Relaxed structures from a DFT study of Ba on Hf's site in HfO2 (P21/c)

They can include metastable forms and reference structures, such as a clean host or a free molecule. Learned potentials proposed many of the starting structures, and made any amorphous part.

A periodic cell (BaHf47O96, charge -2), relaxed in HSE06:
144
Lattice="-4.2463 10.3485 -5.2284 4.2463 10.3485 5.2284 11.134 -5.1742 -5.2284" pbc="T T T"
Hf 7.801 7.553 -8.938
O 6.438 6.236 -8.046
O 6.853 9.205 -7.879
O 6.71 3.828 -7.693
O 2.947 6.889 -7.132
O 8.533 1.732 -7.038
O 8.55 6.91 -7.022
Hf 0.009 7.956 -6.786
Hf 5.122 2.793 -6.74
Ba 5.038 7.822 -6.67
Hf 7.358 0.217 -6.32
Hf 2.157 5.335 -6.302
Hf 7.423 5.354 -6.296
Hf 7.309 10.537 -6.313
Hf 2.192 10.606 -6.292
O 9.124 -0.794 -6.136
O 9.112 4.285 -6.022
O 3.963 4.353 -6.05
O -1.185 9.472 -6.037
O 9.071 9.489 -6.03
O 3.928 9.805 -5.989
O 10.905 -3.848 -5.375
O 5.751 1.305 -5.346
O 10.906 1.33 -5.342
O 0.622 6.489 -5.319
O 10.929 6.512 -5.338
O 0.6 11.709 -5.332
O 5.783 11.735 -5.32
O 10.9 11.687 -5.335
O 6.255 3.769 -5.116
O 5.988 6.283 -5.091
O 1.129 9.011 -5.131
O 6.366 9.143 -4.93
O 8.09 0.899 -4.442
O 2.987 6.061 -4.447
O 8.261 6.129 -4.433
O -2.144 11.219 -4.447
O 8.129 11.276 -4.437
O 2.872 11.245 -4.323
Hf 9.811 -0.243 -4.16
Hf -0.447 10.13 -4.157
Hf 9.826 15.28 -4.151
Hf 4.703 4.955 -4.12
Hf 9.847 4.961 -4.124
Hf 9.803 10.146 -4.147
Hf 4.656 10.181 -4.132
O 8.531 -1.694 -3.708
Hf 12.012 2.349 -3.689
Hf 6.911 2.365 -3.701
Hf 1.787 7.544 -3.716
Hf 6.937 7.548 -3.665
Hf 12.032 7.548 -3.696
Hf 1.73 12.746 -3.681
Hf 6.911 12.732 -3.707
Hf 12.029 12.724 -3.684
O 3.476 3.445 -3.429
O 8.623 3.485 -3.42
O -1.625 8.631 -3.418
O 3.51 8.619 -3.449
O 8.652 8.657 -3.387
O -1.572 13.771 -3.438
O 3.468 13.809 -3.407
O 8.633 13.807 -3.406
O 5.055 16.768 -2.804
O 5.305 1.289 -2.742
O 10.401 1.288 -2.717
O 0.202 6.426 -2.729
O 5.303 6.448 -2.666
O 10.485 6.429 -2.71
O 0.193 11.594 -2.714
O 5.322 11.629 -2.718
O 10.464 11.582 -2.716
O 5.774 -1.212 -2.536
O 0.689 3.924 -2.525
O 5.788 3.943 -2.504
O 10.951 3.919 -2.491
O 0.693 9.088 -2.512
O 10.967 9.086 -2.501
O 0.684 14.29 -2.484
O 5.795 14.262 -2.508
O 5.784 9.092 -2.438
O 2.505 1.718 -1.815
O 12.759 1.697 -1.819
O 7.578 1.821 -1.781
O 2.5 6.898 -1.822
O 7.654 6.888 -1.801
O 12.772 6.906 -1.79
O 2.478 12.106 -1.76
O 7.632 12.066 -1.808
O 2.467 17.281 -1.78
Hf -0.882 2.802 -1.536
Hf 4.224 2.807 -1.54
Hf 9.351 2.815 -1.525
Hf -0.865 7.959 -1.534
Hf 4.231 7.977 -1.521
Hf 9.37 7.996 -1.53
Hf 4.213 13.144 -1.527
Hf -0.888 13.156 -1.513
Hf 1.342 0.209 -1.084
Hf 1.329 5.381 -1.095
Hf 6.433 5.403 -1.08
Hf 11.598 5.388 -1.074
Hf 1.332 10.56 -1.086
Hf 6.444 10.564 -1.085
Hf 1.333 15.75 -1.078
O 3.054 4.316 -0.818
O 8.165 4.333 -0.817
O 13.313 4.293 -0.823
O 3.056 9.496 -0.816
O 8.143 9.466 -0.798
O 3.062 14.683 -0.814
O 4.85 6.521 -0.096
O 10.019 6.511 -0.13
O 4.866 11.67 -0.115
O 0.255 3.819 0.048
O 5.355 3.857 0.109
O 10.489 3.868 0.115
O 0.273 9.002 0.11
O 5.348 9.018 0.139
O 10.442 9.04 0.066
O 0.246 14.195 0.121
O 5.333 14.159 0.117
O 0.25 19.357 0.118
O 2.065 6.031 0.798
O 7.138 6.039 0.797
O 12.338 6.019 0.82
O 2.06 11.188 0.83
O 7.183 11.225 0.8
O 2.06 16.371 0.83
Hf 3.787 4.967 1.087
Hf 8.877 4.958 1.081
Hf 3.781 10.125 1.095
Hf 8.906 10.148 1.081
Hf 3.782 15.306 1.092
Hf 6.004 7.557 1.542
Hf 11.104 7.553 1.457
Hf 6.007 12.712 1.527
O 2.611 8.604 1.799
O 7.698 8.66 1.812
O 2.638 13.764 1.773
O 4.428 6.428 2.508
O 4.449 11.598 2.491
O 4.9 9.094 2.739
Hf 3.341 7.958 3.696

A periodic cell (BaHf47O96, charge -2), relaxed in DD-r2SCAN (22% exact exchange):
144
Lattice="-4.2408 10.328 -5.2028 4.2408 10.328 5.2028 11.0645 -5.164 -5.2028" pbc="T T T"
Hf 7.741 7.538 -8.894
O 6.389 6.218 -8.002
O 6.8 9.181 -7.84
O 6.667 3.822 -7.664
O 8.462 1.749 -6.984
O 8.481 6.914 -6.97
O 2.825 6.976 -7.028
Hf 0.006 7.933 -6.755
Hf 5.083 2.788 -6.71
Ba 4.979 7.784 -6.633
Hf 7.308 0.213 -6.29
Hf 2.125 5.33 -6.283
Hf 7.374 5.337 -6.267
Hf 7.258 10.506 -6.283
Hf 2.17 10.579 -6.27
O 9.083 -0.77 -6.126
O 3.957 4.401 -6.068
O 9.076 4.297 -6.014
O -1.174 9.471 -6.033
O 9.03 9.489 -6.02
O 3.924 9.82 -5.994
O 10.834 -3.842 -5.342
O 5.707 1.306 -5.318
O 10.836 1.326 -5.309
O 0.589 6.475 -5.285
O 10.861 6.498 -5.308
O 0.584 11.685 -5.306
O 5.741 11.712 -5.288
O 10.832 11.665 -5.305
O 6.218 3.761 -5.1
O 5.952 6.27 -5.06
O 1.122 8.989 -5.117
O 6.329 9.115 -4.919
O 8.026 0.869 -4.398
O 2.941 6.019 -4.408
O 8.204 6.092 -4.39
O -2.152 11.175 -4.412
O 8.066 11.225 -4.392
O 2.832 11.185 -4.283
Hf 9.757 -0.243 -4.137
Hf 4.67 4.95 -4.104
Hf 9.8 4.951 -4.104
Hf -0.448 10.109 -4.14
Hf 9.751 10.128 -4.126
Hf 4.628 10.16 -4.118
Hf 9.773 15.25 -4.128
O 8.5 -1.724 -3.718
Hf 11.949 2.344 -3.672
Hf 6.869 2.365 -3.686
Hf 1.769 7.529 -3.704
Hf 11.967 7.534 -3.679
Hf 1.715 12.717 -3.668
Hf 6.869 12.707 -3.689
Hf 11.964 12.699 -3.669
Hf 6.898 7.534 -3.649
O 3.506 8.574 -3.463
O 3.473 3.41 -3.446
O 8.595 3.449 -3.427
O -1.605 8.589 -3.424
O 8.623 8.614 -3.392
O -1.557 13.724 -3.44
O 3.463 13.749 -3.416
O 8.606 13.746 -3.416
O 5.019 16.71 -2.788
O 5.27 1.289 -2.727
O 10.344 1.278 -2.7
O 0.192 6.408 -2.71
O 5.266 6.43 -2.652
O 10.427 6.412 -2.69
O 0.182 11.567 -2.699
O 5.287 11.597 -2.701
O 10.403 11.558 -2.697
O 5.739 -1.191 -2.541
O 0.69 3.916 -2.518
O 5.763 3.938 -2.503
O 10.904 3.912 -2.483
O 0.694 9.07 -2.508
O 10.918 9.071 -2.495
O 5.771 14.231 -2.505
O 0.686 14.26 -2.481
O 5.76 9.073 -2.436
O 2.478 1.738 -1.791
O 12.683 1.713 -1.791
O 7.52 1.845 -1.753
O 2.473 6.906 -1.798
O 7.599 6.897 -1.772
O 12.692 6.914 -1.753
O 7.574 12.074 -1.771
O 2.447 17.263 -1.755
O 2.451 12.1 -1.735
Hf -0.878 2.791 -1.525
Hf 4.207 2.796 -1.537
Hf 9.307 2.802 -1.52
Hf -0.858 7.937 -1.527
Hf 4.212 7.956 -1.517
Hf 9.327 7.975 -1.523
Hf -0.88 13.125 -1.507
Hf 4.194 13.113 -1.521
Hf 1.338 0.204 -1.082
Hf 1.323 5.367 -1.092
Hf 6.401 5.387 -1.079
Hf 11.539 5.372 -1.063
Hf 1.327 10.534 -1.085
Hf 6.41 10.538 -1.082
Hf 1.33 15.714 -1.076
O 3.058 4.329 -0.839
O 8.144 4.346 -0.842
O 13.265 4.309 -0.835
O 3.06 9.498 -0.834
O 8.123 9.474 -0.821
O 3.063 14.669 -0.829
O 4.826 6.51 -0.093
O 9.967 6.5 -0.123
O 4.837 11.651 -0.11
O 0.266 3.808 0.045
O 5.34 3.843 0.1
O 10.449 3.853 0.106
O 0.288 8.978 0.102
O 5.334 8.998 0.129
O 10.402 9.018 0.061
O 5.322 14.134 0.107
O 0.258 14.161 0.113
O 0.262 19.316 0.11
O 2.051 5.998 0.81
O 7.092 5.996 0.81
O 2.042 11.142 0.845
O 7.132 11.173 0.817
O 2.04 16.311 0.846
O 12.258 5.977 0.865
Hf 8.841 4.941 1.067
Hf 3.78 4.958 1.08
Hf 3.774 10.107 1.089
Hf 8.869 10.134 1.072
Hf 3.773 15.276 1.088
Hf 5.986 7.542 1.533
Hf 11.048 7.546 1.455
Hf 5.983 12.69 1.516
O 2.651 13.709 1.748
O 2.625 8.566 1.773
O 7.691 8.611 1.775
O 4.415 6.41 2.501
O 4.432 11.57 2.485
O 4.898 9.076 2.718
Hf 3.342 7.939 3.679

A periodic cell (BaHf47O96, charge -2), relaxed in r2SCAN:
144
Lattice="-4.2421 10.3633 -5.2226 4.2421 10.3633 5.2226 11.0983 -5.1817 -5.2226" pbc="T T T"
Hf 7.773 7.56 -8.932
O 6.414 6.239 -8.035
O 6.833 9.213 -7.869
O 6.698 3.835 -7.69
O 2.849 6.993 -7.061
O 8.495 1.754 -7.009
O 8.512 6.939 -6.994
Hf 0.019 7.964 -6.779
Hf 5.106 2.802 -6.733
Ba 5.005 7.813 -6.659
Hf 7.334 0.219 -6.316
Hf 2.137 5.35 -6.308
Hf 7.403 5.358 -6.292
Hf 7.282 10.547 -6.309
Hf 2.183 10.619 -6.294
O 9.11 -0.776 -6.149
O 3.973 4.414 -6.091
O -1.168 9.502 -6.058
O 9.105 4.311 -6.039
O 9.058 9.521 -6.045
O 3.939 9.85 -6.015
O 10.865 -3.853 -5.364
O 5.724 1.31 -5.34
O 10.865 1.331 -5.331
O 0.596 6.498 -5.307
O 10.891 6.521 -5.33
O 0.59 11.726 -5.328
O 10.861 11.706 -5.326
O 5.759 11.752 -5.311
O 6.244 3.772 -5.117
O 5.973 6.289 -5.08
O 1.137 9.019 -5.135
O 6.356 9.145 -4.935
O 8.053 0.873 -4.414
O 2.958 6.041 -4.424
O 8.233 6.113 -4.404
O -2.147 11.214 -4.426
O 8.093 11.263 -4.405
O 2.848 11.225 -4.297
Hf 9.789 -0.248 -4.153
Hf -0.441 10.139 -4.155
Hf 4.689 4.963 -4.117
Hf 9.83 4.963 -4.117
Hf 4.646 10.191 -4.131
Hf 9.782 10.158 -4.14
Hf 9.803 15.296 -4.143
O 8.523 -1.728 -3.732
Hf 11.98 2.347 -3.687
Hf 6.89 2.368 -3.701
Hf 1.778 7.551 -3.718
Hf 6.919 7.556 -3.663
Hf 11.999 7.555 -3.694
Hf 6.89 12.746 -3.705
Hf 11.996 12.739 -3.684
Hf 1.721 12.756 -3.684
O 3.484 3.423 -3.46
O 3.517 8.604 -3.477
O -1.557 13.772 -3.455
O 8.619 3.462 -3.441
O -1.605 8.619 -3.439
O 8.648 8.643 -3.407
O 3.473 13.797 -3.43
O 8.629 13.795 -3.429
O 5.028 16.766 -2.798
O 5.283 1.293 -2.74
O 10.368 1.282 -2.711
O 0.193 6.43 -2.722
O 10.452 6.433 -2.701
O 5.278 6.453 -2.664
O 0.183 11.606 -2.711
O 5.299 11.637 -2.714
O 10.428 11.597 -2.709
O 5.761 -1.196 -2.548
O 0.699 3.93 -2.526
O 10.937 3.926 -2.49
O 5.784 3.953 -2.51
O 0.704 9.102 -2.516
O 10.951 9.103 -2.502
O 0.695 14.31 -2.488
O 5.792 14.28 -2.512
O 5.78 9.105 -2.444
O 2.488 1.744 -1.795
O 12.717 1.719 -1.795
O 7.544 1.85 -1.759
O 2.483 6.93 -1.802
O 7.621 6.921 -1.776
O 12.727 6.936 -1.759
O 7.596 12.114 -1.777
O 2.457 17.323 -1.76
O 2.461 12.14 -1.74
Hf -0.875 2.805 -1.531
Hf 4.221 2.81 -1.541
Hf 9.333 2.817 -1.524
Hf -0.854 7.968 -1.532
Hf 4.225 7.989 -1.52
Hf 9.352 8.008 -1.527
Hf -0.878 13.175 -1.511
Hf 4.207 13.162 -1.526
Hf 1.342 0.21 -1.088
Hf 1.327 5.39 -1.098
Hf 6.416 5.411 -1.085
Hf 11.566 5.396 -1.07
Hf 1.329 10.574 -1.09
Hf 6.425 10.579 -1.088
Hf 1.333 15.773 -1.082
O 3.064 4.343 -0.844
O 13.295 4.324 -0.841
O 8.162 4.361 -0.846
O 3.066 9.53 -0.838
O 8.141 9.506 -0.827
O 3.069 14.719 -0.834
O 4.832 6.533 -0.095
O 9.986 6.523 -0.125
O 4.845 11.691 -0.113
O 0.27 3.821 0.047
O 5.356 3.856 0.101
O 10.477 3.867 0.109
O 0.293 9.007 0.104
O 5.35 9.028 0.132
O 10.429 9.05 0.064
O 0.262 14.209 0.116
O 5.337 14.181 0.109
O 0.266 19.382 0.113
O 2.056 6.018 0.815
O 7.108 6.017 0.814
O 7.149 11.212 0.822
O 12.289 6 0.867
O 2.047 11.181 0.85
O 2.046 16.368 0.85
Hf 3.789 4.971 1.085
Hf 8.86 4.954 1.074
Hf 3.782 10.137 1.095
Hf 8.89 10.165 1.078
Hf 3.781 15.324 1.093
Hf 5.995 7.563 1.536
Hf 11.072 7.567 1.457
Hf 5.993 12.729 1.52
O 2.625 8.595 1.778
O 7.705 8.64 1.779
O 2.651 13.758 1.753
O 4.416 6.432 2.509
O 4.435 11.609 2.492
O 4.908 9.108 2.731
Hf 3.345 7.971 3.694
